Relaxed surfaces of V4AlGeC2 (P-6m2)

Miller indices refer to the conventional cell with roughly a = 2.9 Å, c = 12.5 Å. A slab's termination, or an adsorbate's site, needn't be the most stable one. Unless it was free, the lattice is the bulk crystal's, which may come from another functional.

A (0001) slab with Ge beyond the crystal's formula (AlC2Ge2V4), relaxed in PBEsol:
9
Lattice="2.9207 0 0 -1.4603 2.5294 0 0 0 27.1241" pbc="T T F"
Ge 0 1.686 7.062
V 0 0 9.254
C 1.46 0.843 10.332
V 0 1.686 11.426
Al 0 0 13.562
V 0 1.686 15.698
C 1.46 0.843 16.793
V 0 0 17.87
Ge 0 1.686 20.062

A (0001) slab with Al beyond the crystal's formula (Al2C2GeV4), relaxed in PBEsol:
9
Lattice="2.9207 0 0 -1.4603 2.5294 0 0 0 27.1241" pbc="T T F"
Al 0 0 7.289
V 0 1.686 9.405
C 1.46 0.843 10.488
V 0 0 11.593
Ge 0 1.686 13.562
V 0 0 15.532
C 1.46 0.843 16.636
V 0 1.686 17.72
Al 0 0 19.835
